Relaxed structures: F-43m ZnSe(110) on P3221 SiO2(10-10)

5 cells of ZnSe(110) on 4 of SiO2(10-10), with [001] along [0001]; the film is strained by −2.3% and −4.6% in the plane and +3.1% along its normal. The learned potential PET-MAD placed the film on the substrate, for up to three pairs of terminations. DFT then relaxed up to 6 Å on each side of the interface, with the rest of the substrate held and the rest of the film rigid, and the same atoms of each slab alone.

The strained slab of F-43m ZnSe(110) alone (50 Se and 50 Zn atoms), relaxed in r2SCAN+rVV10:
100
Lattice="0 5.3827 0 -19.496 0 0 0 0 32" pbc="T T F"
Se -15.972 5.188 6.544
Se -12.073 5.189 6.543
Se -8.174 5.187 6.544
Se -4.276 5.186 6.544
Se -0.375 5.188 6.545
Zn -17.923 4.054 7.208
Zn -14.024 4.054 7.209
Zn -10.124 4.053 7.209
Zn -6.227 4.052 7.208
Zn -2.327 4.055 7.209
Zn -15.967 0.924 8.698
Zn -12.068 0.924 8.697
Zn -8.169 0.923 8.698
Zn -4.269 0.923 8.698
Zn -0.371 0.924 8.698
Se -17.917 2.342 8.847
Se -14.018 2.342 8.847
Se -10.119 2.341 8.847
Se -6.22 2.341 8.847
Se -2.32 2.343 8.847
Se -15.966 5.064 10.83
Se -12.066 5.064 10.829
Se -8.167 5.063 10.83
Se -4.268 5.064 10.83
Se -0.369 5.063 10.83
Zn -17.914 3.658 10.889
Zn -14.015 3.658 10.889
Zn -10.116 3.657 10.889
Zn -6.216 3.657 10.89
Zn -2.318 3.658 10.889
Zn -15.966 0.946 12.911
Zn -12.066 0.946 12.911
Zn -8.167 0.946 12.911
Zn -4.268 0.946 12.911
Zn -0.369 0.946 12.911
Se -17.915 2.346 12.912
Se -14.016 2.346 12.912
Se -10.116 2.346 12.912
Se -6.217 2.346 12.912
Se -2.318 2.346 12.912
Zn -17.915 3.638 14.969
Zn -14.016 3.638 14.969
Zn -10.117 3.638 14.969
Zn -6.218 3.638 14.969
Zn -2.318 3.638 14.969
Se -15.965 5.037 14.969
Se -12.066 5.037 14.969
Se -8.167 5.037 14.969
Se -4.268 5.037 14.969
Se -0.368 5.037 14.969
Zn -15.966 0.946 17.026
Zn -12.066 0.946 17.026
Zn -8.167 0.946 17.026
Zn -4.268 0.946 17.026
Zn -0.369 0.946 17.026
Se -17.915 2.346 17.026
Se -14.016 2.346 17.026
Se -10.116 2.346 17.026
Se -6.217 2.346 17.026
Se -2.318 2.346 17.026
Zn -17.915 3.638 19.083
Zn -14.016 3.638 19.083
Zn -10.117 3.638 19.083
Zn -6.218 3.638 19.083
Zn -2.318 3.638 19.083
Se -15.965 5.037 19.084
Se -12.066 5.037 19.084
Se -8.167 5.037 19.084
Se -4.268 5.037 19.084
Se -0.368 5.037 19.084
Zn -15.964 0.971 21.105
Zn -12.065 0.971 21.105
Zn -8.166 0.971 21.105
Zn -4.267 0.971 21.105
Zn -0.368 0.971 21.105
Se -17.916 2.377 21.169
Se -14.016 2.377 21.169
Se -10.117 2.377 21.169
Se -6.218 2.377 21.169
Se -2.319 2.377 21.169
Se -15.967 5.043 23.153
Se -12.068 5.043 23.153
Se -8.169 5.043 23.153
Se -4.269 5.043 23.153
Se -0.37 5.043 23.153
Zn -17.917 3.624 23.298
Zn -14.018 3.624 23.298
Zn -10.118 3.624 23.298
Zn -6.219 3.624 23.298
Zn -2.32 3.624 23.298
Zn -15.973 1.375 24.793
Zn -12.073 1.375 24.793
Zn -8.174 1.375 24.793
Zn -4.275 1.375 24.793
Zn -0.376 1.375 24.793
Se -17.921 2.507 25.457
Se -14.022 2.507 25.457
Se -10.123 2.507 25.457
Se -6.224 2.507 25.457
Se -2.324 2.507 25.457

The interface (120 O, 50 Se, 60 Si and 50 Zn atoms), relaxed in r2SCAN+rVV10:
280
Lattice="0 5.3827 0 -19.496 0 0 0 0 56" pbc="T T F"
O -15.023 4.505 7.341
O -10.149 4.505 7.341
O -5.275 4.505 7.341
O -0.401 4.505 7.341
Si -14.653 3.753 8.592
Si -9.779 3.753 8.592
Si -4.905 3.753 8.592
Si -0.031 3.753 8.592
O -15.361 2.419 9.134
O -10.487 2.419 9.134
O -5.613 2.419 9.134
O -0.739 2.419 9.134
O -18.421 4.196 9.688
O -13.547 4.196 9.688
O -8.673 4.196 9.688
O -3.799 4.196 9.688
O -17.368 1.178 10.278
O -12.494 1.178 10.278
O -7.62 1.178 10.278
O -2.746 1.178 10.278
Si -15.901 1.794 10.524
Si -11.027 1.794 10.524
Si -6.153 1.794 10.524
Si -1.279 1.794 10.524
Si -18.336 5.38 10.8
Si -13.462 5.38 10.8
Si -8.588 5.38 10.8
Si -3.714 5.38 10.8
O -14.941 0.599 11.03
O -10.067 0.599 11.03
O -5.193 0.599 11.03
O -0.319 0.599 11.03
O -15.934 2.972 11.626
O -11.06 2.972 11.626
O -6.186 2.972 11.626
O -1.312 2.972 11.626
O -17.8 4.76 12.183
O -12.926 4.76 12.183
O -8.052 4.76 12.183
O -3.178 4.76 12.183
Si -16.877 3.579 12.786
Si -12.003 3.579 12.786
Si -7.129 3.579 12.786
Si -2.255 3.579 12.786
O -17.82 2.396 13.351
O -12.946 2.396 13.351
O -8.072 2.396 13.351
O -3.198 2.396 13.351
O -15.952 4.193 13.951
O -11.078 4.193 13.951
O -6.204 4.193 13.951
O -1.33 4.193 13.951
O -14.967 1.19 14.52
O -10.093 1.19 14.52
O -5.219 1.19 14.52
O -0.345 1.19 14.52
Si -18.364 1.794 14.746
Si -13.49 1.794 14.746
Si -8.616 1.794 14.746
Si -3.742 1.794 14.746
Si -15.927 0 15.046
Si -11.053 0 15.046
Si -6.179 0 15.046
Si -1.305 0 15.046
O -17.404 0.604 15.271
O -12.53 0.604 15.271
O -7.656 0.604 15.271
O -2.782 0.604 15.271
O -18.389 2.984 15.84
O -13.515 2.984 15.84
O -8.641 2.984 15.84
O -3.767 2.984 15.84
O -15.384 4.779 16.438
O -10.51 4.779 16.438
O -5.636 4.779 16.438
O -0.762 4.779 16.438
Si -19.323 3.588 17.006
Si -14.449 3.588 17.006
Si -9.575 3.588 17.006
Si -4.701 3.588 17.006
O -15.384 2.398 17.574
O -10.51 2.398 17.574
O -5.636 2.398 17.574
O -0.762 2.398 17.574
O -18.389 4.193 18.172
O -13.515 4.193 18.172
O -8.641 4.193 18.172
O -3.767 4.193 18.172
O -17.404 1.19 18.741
O -12.53 1.19 18.741
O -7.656 1.19 18.741
O -2.782 1.19 18.741
Si -15.927 1.794 18.967
Si -11.053 1.794 18.967
Si -6.179 1.794 18.967
Si -1.305 1.794 18.967
Si -18.364 0 19.267
Si -13.49 0 19.267
Si -8.616 0 19.267
Si -3.742 0 19.267
O -14.967 0.604 19.492
O -10.093 0.604 19.492
O -5.219 0.604 19.492
O -0.345 0.604 19.492
O -15.952 2.984 20.061
O -11.078 2.984 20.061
O -6.204 2.984 20.061
O -1.33 2.984 20.061
O -17.821 4.779 20.659
O -12.947 4.779 20.659
O -8.073 4.779 20.659
O -3.199 4.779 20.659
Si -16.886 3.588 21.227
Si -12.012 3.588 21.227
Si -7.138 3.588 21.227
Si -2.264 3.588 21.227
O -17.821 2.398 21.795
O -12.947 2.398 21.795
O -8.073 2.398 21.795
O -3.199 2.398 21.795
O -15.952 4.193 22.393
O -11.078 4.193 22.393
O -6.204 4.193 22.393
O -1.33 4.193 22.393
O -14.967 1.19 22.962
O -10.093 1.19 22.962
O -5.219 1.19 22.962
O -0.345 1.19 22.962
Si -18.364 1.794 23.188
Si -13.49 1.794 23.188
Si -8.616 1.794 23.188
Si -3.742 1.794 23.188
Si -11.041 0.001 23.486
Si -6.181 0.007 23.477
Si -1.301 0.009 23.471
Si -15.915 5.378 23.494
O -17.392 0.604 23.704
O -12.521 0.603 23.704
O -7.664 0.594 23.709
O -2.781 0.599 23.708
O -8.597 3.002 24.251
O -3.778 2.968 24.296
O -18.442 2.893 24.386
O -13.626 2.888 24.381
O -0.654 4.847 24.826
O -15.366 4.782 24.893
O -10.446 4.794 24.861
O -5.596 4.806 24.854
Si -4.799 3.521 25.41
Si -9.547 3.568 25.415
Si -14.547 3.54 25.543
Si -19.444 3.558 25.472
O -5.87 2.377 25.784
O -10.545 2.392 25.868
O -1.159 2.577 25.888
O -15.63 2.529 26.214
O -8.555 4.094 26.607
O -3.931 4.006 26.71
O -13.512 4.105 26.69
O -18.546 4.036 26.776
O -3.199 1.144 26.942
O -12.617 1.273 26.96
O -7.983 1.313 26.99
Si -11.078 1.738 27.247
Si -6.442 1.813 27.192
Si -1.708 1.783 27.191
O -0.725 0.5 27.261
Si -8.759 0.019 27.526
O -10.331 0.306 27.524
O -5.695 0.391 27.485
O -17.567 1.054 27.475
Si -4.151 5.379 27.528
Si -13.477 0.074 27.574
Si -16.074 1.749 27.585
O -14.994 0.543 27.713
Si -18.777 5.381 27.666
O -6.224 2.809 28.367
O -1.654 2.562 28.535
O -10.864 2.652 28.485
O -16.022 2.741 28.856
Se -12.568 4.927 29.714
Se -8.283 4.967 29.781
Se -3.993 4.987 29.834
Zn -10.395 3.705 29.9
Zn -6.127 3.709 29.947
Se -19.356 4.827 29.895
Zn -1.992 3.648 29.958
Zn -14.59 3.555 30.104
Zn -17.355 3.435 30.197
Se -16.042 5.375 30.359
Zn -12.235 0.931 31.812
Zn -0.222 0.897 31.902
Zn -8.253 1.041 31.875
Zn -4.201 1.036 31.938
Se -10.254 2.358 31.931
Se -2.19 2.325 31.988
Se -6.22 2.356 31.956
Se -14.07 2.378 32.137
Se -17.874 2.325 32.236
Zn -15.95 0.919 32.455
Zn -10.137 3.615 34.043
Se -12.019 5.119 33.996
Se -8.189 5.071 33.969
Se -4.264 5.051 33.996
Se -0.426 5.087 34.047
Zn -6.233 3.65 34.054
Zn -2.315 3.604 34.059
Zn -13.894 3.669 34.134
Zn -18.009 3.699 34.162
Se -15.945 4.89 34.305
Zn -15.968 0.947 36.138
Zn -12.069 0.947 36.138
Zn -8.169 0.947 36.138
Zn -4.27 0.947 36.138
Zn -0.371 0.947 36.138
Se -17.917 2.347 36.139
Se -14.018 2.347 36.139
Se -10.119 2.347 36.139
Se -6.22 2.347 36.139
Se -2.32 2.347 36.139
Zn -17.917 3.639 38.196
Zn -14.018 3.639 38.196
Zn -10.119 3.639 38.196
Zn -6.22 3.639 38.196
Zn -2.321 3.639 38.196
Se -15.968 5.038 38.196
Se -12.068 5.038 38.196
Se -8.169 5.038 38.196
Se -4.27 5.038 38.196
Se -0.371 5.038 38.196
Zn -15.968 0.947 40.253
Zn -12.069 0.947 40.253
Zn -8.169 0.947 40.253
Zn -4.27 0.947 40.253
Zn -0.371 0.947 40.253
Se -17.917 2.347 40.253
Se -14.018 2.347 40.253
Se -10.119 2.347 40.253
Se -6.22 2.347 40.253
Se -2.32 2.347 40.253
Zn -17.917 3.639 42.31
Zn -14.018 3.639 42.31
Zn -10.119 3.639 42.31
Zn -6.22 3.639 42.31
Zn -2.321 3.639 42.31
Se -15.968 5.038 42.311
Se -12.068 5.038 42.311
Se -8.169 5.038 42.311
Se -4.27 5.038 42.311
Se -0.371 5.038 42.311
Zn -15.967 0.972 44.331
Zn -12.067 0.972 44.331
Zn -8.168 0.972 44.331
Zn -4.269 0.972 44.331
Zn -0.37 0.972 44.331
Se -17.918 2.378 44.396
Se -14.019 2.378 44.396
Se -10.119 2.378 44.396
Se -6.22 2.378 44.396
Se -2.321 2.378 44.396
Se -15.97 5.043 46.38
Se -12.07 5.043 46.38
Se -8.171 5.043 46.38
Se -4.272 5.043 46.38
Se -0.373 5.043 46.38
Zn -17.919 3.625 46.525
Zn -14.02 3.625 46.525
Zn -10.121 3.625 46.525
Zn -6.221 3.625 46.525
Zn -2.322 3.625 46.525
Zn -15.975 1.376 48.02
Zn -12.076 1.376 48.02
Zn -8.177 1.376 48.02
Zn -4.277 1.376 48.02
Zn -0.378 1.376 48.02
Se -17.924 2.508 48.684
Se -14.024 2.508 48.684
Se -10.125 2.508 48.684
Se -6.226 2.508 48.684
Se -2.327 2.508 48.684
